Relaxed structures: Fd-3m TiW(110) [bcc (110)] on Fd-3m Ag2MoO4(110)

2 cells of TiW(110) on 1 of Ag2MoO4(110), with [001] along [1-10]; the film is strained by +3.0% and +3.0% in the plane and −3.4% along its normal. The learned potential PET-MAD placed the film on the substrate, for up to three pairs of terminations. DFT then relaxed up to 6 Å on each side of the interface, with the rest of the substrate held and the rest of the film rigid, and the same atoms of each slab alone.

The interface (24 Ag, 12 Mo, 48 O, 24 Ti and 24 W atoms), relaxed in r2SCAN+rVV10:
132
Lattice="6.5335 0 0 0 9.2398 0 0 0 44.8" pbc="T T F"
O 3.537 0.597 6.817
O 6.444 1.494 6.853
Ag 0.499 8.697 7.145
O 2.169 7.411 7.529
O 5.073 7.754 8.041
Mo 3.467 8.62 7.997
Ag 1.746 5.443 8.254
Ag 4.962 5.599 8.333
Mo 6.421 2.376 8.355
O 4.995 3.45 8.387
O 1.385 3.336 8.49
O 3.138 0.175 9.543
O 6.346 1.226 9.734
Ag 3.24 3.157 9.946
Ag 0.044 8.08 10.005
O 3.298 6.015 10.137
O 0.1 5.686 10.171
Ag 1.703 1.15 11.425
Ag 4.725 1.185 11.497
O 5.084 3.622 11.502
O 1.455 3.544 11.578
Mo 0.025 4.615 11.576
Mo 3.267 6.988 11.601
O 1.788 7.989 11.642
O 4.724 8.011 11.65
O 0 5.648 13.014
O 3.267 5.902 13.014
Ag 3.267 3.465 13.193
Ag 0 8.085 13.193
O 3.267 1.028 13.372
O 0 1.282 13.372
Mo 3.267 0 14.826
Mo 0 2.31 14.826
O 1.454 3.338 14.826
O 5.079 3.338 14.826
Ag 1.633 5.775 14.826
Ag 4.9 5.775 14.826
O 1.813 8.212 14.826
O 4.721 8.212 14.826
O 3.267 1.028 16.28
O 0 1.282 16.28
Ag 3.267 3.465 16.46
Ag 0 8.085 16.46
O 0 5.648 16.639
O 3.267 5.902 16.639
Ag 1.633 1.155 18.093
Ag 4.9 1.155 18.093
O 1.454 3.592 18.093
O 5.079 3.592 18.093
Mo 0 4.62 18.093
Mo 3.267 6.93 18.093
O 1.813 7.958 18.093
O 4.721 7.958 18.093
O 0 5.648 19.547
O 3.267 5.902 19.547
Ag 3.267 3.465 19.727
Ag 0 8.085 19.727
O 3.267 1.028 19.906
O 0 1.282 19.906
O 5.027 3.24 21.237
O 1.441 3.308 21.2
Ag 4.999 5.841 21.34
O 1.848 8.258 21.327
O 4.742 8.322 21.304
Mo 3.272 0.074 21.395
Mo 6.518 2.281 21.37
Ag 1.541 5.846 21.426
O 6.527 1.099 22.722
O 3.213 1.267 22.74
Ag 3.117 3.606 22.816
Ag 6.499 7.858 22.893
O 0.001 3.793 23.293
O 4.566 5.395 23.604
O 1.877 5.676 23.845
O 3.468 7.964 23.786
Mo 6.457 5.293 24.151
Mo 3.367 6.511 24.725
Ag 4.917 2.752 24.817
Ag 0.188 0.691 24.912
Ag 3.095 0.726 24.943
O 5.507 6.579 25.547
O 0.629 4.596 25.855
O 3.359 4.774 26.039
O 1.788 7.12 25.969
Ti 0.073 7.774 26.837
Ti 0.056 3.225 27.063
Ti 1.814 5.466 27.145
W 4.941 0.942 27.152
Ti 1.689 1.001 27.229
W 3.41 3.119 27.237
W 3.22 8.031 27.184
W 4.826 5.637 27.294
Ti 4.969 7.914 29.23
W 0.025 0.984 29.272
Ti 3.356 0.965 29.335
W 1.695 3.285 29.278
Ti 4.949 3.328 29.266
W 0.04 5.633 29.284
W 1.668 7.938 29.292
Ti 3.321 5.663 29.407
Ti 0.057 3.325 31.439
Ti 1.67 5.62 31.446
Ti 0.059 7.93 31.441
Ti 1.661 1.017 31.45
W 4.99 0.991 31.473
W 3.31 3.308 31.477
W 4.989 5.63 31.484
W 3.31 7.94 31.466
W 0.052 1.007 33.617
Ti 3.33 1.008 33.618
W 1.699 3.317 33.618
Ti 4.958 3.317 33.617
W 0.052 5.627 33.617
Ti 3.33 5.628 33.618
W 1.699 7.937 33.618
Ti 4.958 7.937 33.617
Ti 1.679 1.007 35.78
W 4.963 1.006 35.824
Ti 0.072 3.316 35.781
W 3.321 3.317 35.824
Ti 1.679 5.627 35.78
W 4.963 5.626 35.824
Ti 0.072 7.936 35.781
W 3.321 7.936 35.824
W 0.073 1.005 37.82
W 1.672 3.311 37.818
W 0.073 5.625 37.82
W 1.672 7.931 37.818
Ti 3.295 1.005 37.968
Ti 4.991 3.315 37.972
Ti 3.295 5.625 37.968
Ti 4.991 7.935 37.972

The slab of Fd-3m Ag2MoO4(110) alone (24 Ag, 12 Mo and 48 O atoms), relaxed in r2SCAN+rVV10:
84
Lattice="6.5335 0 0 0 9.2398 0 0 0 33.6" pbc="T T F"
O 3.537 0.597 7.129
O 6.444 1.494 7.165
Ag 0.499 8.697 7.456
O 2.169 7.411 7.841
Mo 3.467 8.62 8.309
O 5.073 7.754 8.352
Ag 1.746 5.443 8.566
Ag 4.962 5.599 8.645
Mo 6.421 2.376 8.667
O 4.995 3.45 8.699
O 1.385 3.336 8.802
O 3.138 0.175 9.854
O 6.346 1.226 10.046
Ag 3.24 3.157 10.258
Ag 0.044 8.08 10.317
O 3.298 6.015 10.449
O 0.1 5.686 10.483
Ag 1.703 1.15 11.736
Ag 4.725 1.185 11.809
O 5.084 3.622 11.813
O 1.455 3.544 11.889
Mo 0.025 4.615 11.887
Mo 3.267 6.988 11.913
O 1.788 7.989 11.953
O 4.724 8.011 11.962
O 0 5.648 13.325
O 3.267 5.902 13.325
Ag 3.267 3.465 13.505
Ag 0 8.085 13.505
O 3.267 1.028 13.684
O 0 1.282 13.684
Mo 3.267 0 15.138
Mo 0 2.31 15.138
O 1.454 3.338 15.138
O 5.079 3.338 15.138
Ag 1.633 5.775 15.138
Ag 4.9 5.775 15.138
O 1.813 8.212 15.138
O 4.721 8.212 15.138
O 3.267 1.028 16.592
O 0 1.282 16.592
Ag 3.267 3.465 16.771
Ag 0 8.085 16.771
O 0 5.648 16.951
O 3.267 5.902 16.951
Ag 1.633 1.155 18.405
Ag 4.9 1.155 18.405
O 1.454 3.592 18.405
O 5.079 3.592 18.405
Mo 0 4.62 18.405
Mo 3.267 6.93 18.405
O 1.813 7.958 18.405
O 4.721 7.958 18.405
O 0 5.648 19.859
O 3.267 5.902 19.859
Ag 3.267 3.465 20.038
Ag 0 8.085 20.038
O 3.267 1.028 20.218
O 0 1.282 20.218
Mo 6.533 2.36 21.631
O 1.462 3.375 21.608
O 5.065 3.371 21.609
Mo 3.269 0 21.662
O 1.816 8.207 21.698
O 4.717 8.2 21.689
Ag 1.572 5.785 21.753
Ag 4.943 5.781 21.761
O 3.276 1.085 23.065
O 0.002 1.365 23.084
Ag 3.276 3.462 23.276
Ag 6.528 7.773 23.28
O 6.508 5.063 23.642
O 3.234 5.798 23.63
O 1.784 8.034 24.806
O 4.717 8.018 24.788
Ag 1.588 0.94 24.899
Ag 4.956 0.917 24.907
Mo 3.246 7.019 24.951
Mo 0.02 4.122 25.148
O 1.524 3.093 25.247
O 5.089 3.048 25.316
Ag 3.317 4.067 26.245
O 0.034 5.225 26.44
O 3.251 6.25 26.512

The strained slab of Fd-3m TiW(110) [bcc (110)] alone (24 Ti and 24 W atoms), relaxed in r2SCAN+rVV10:
48
Lattice="6.5335 0 0 0 9.2398 0 0 0 24" pbc="T T F"
Ti 1.728 0.995 6.599
Ti 6.486 3.305 6.599
Ti 1.728 5.615 6.599
Ti 6.486 7.925 6.599
W 4.865 0.995 6.76
W 3.35 3.305 6.76
W 4.865 5.615 6.76
W 3.35 7.925 6.76
W 0.016 0.996 8.72
W 1.665 3.306 8.72
W 0.016 5.616 8.72
W 1.665 7.926 8.72
Ti 3.304 0.995 8.784
Ti 4.91 3.305 8.784
Ti 3.304 5.615 8.784
Ti 4.91 7.925 8.784
Ti 1.641 0.996 10.909
W 4.951 0.996 10.94
Ti 0.042 3.306 10.909
W 3.264 3.306 10.941
Ti 1.64 5.615 10.909
W 4.951 5.616 10.94
Ti 0.042 7.926 10.909
W 3.264 7.925 10.941
W 0.017 0.996 13.076
Ti 3.295 0.997 13.078
W 1.663 3.306 13.078
Ti 4.923 3.305 13.077
W 0.017 5.616 13.076
Ti 3.295 5.617 13.078
W 1.663 7.926 13.078
Ti 4.923 7.925 13.077
Ti 1.643 0.996 15.24
Ti 0.037 3.305 15.241
Ti 1.643 5.616 15.24
Ti 0.037 7.925 15.241
W 4.927 0.995 15.284
W 3.285 3.305 15.283
W 4.927 5.615 15.284
W 3.285 7.925 15.283
W 0.038 0.993 17.279
W 1.637 3.299 17.278
W 0.038 5.613 17.279
W 1.637 7.919 17.278
Ti 3.259 0.993 17.427
Ti 4.955 3.304 17.431
Ti 3.259 5.613 17.427
Ti 4.955 7.923 17.431
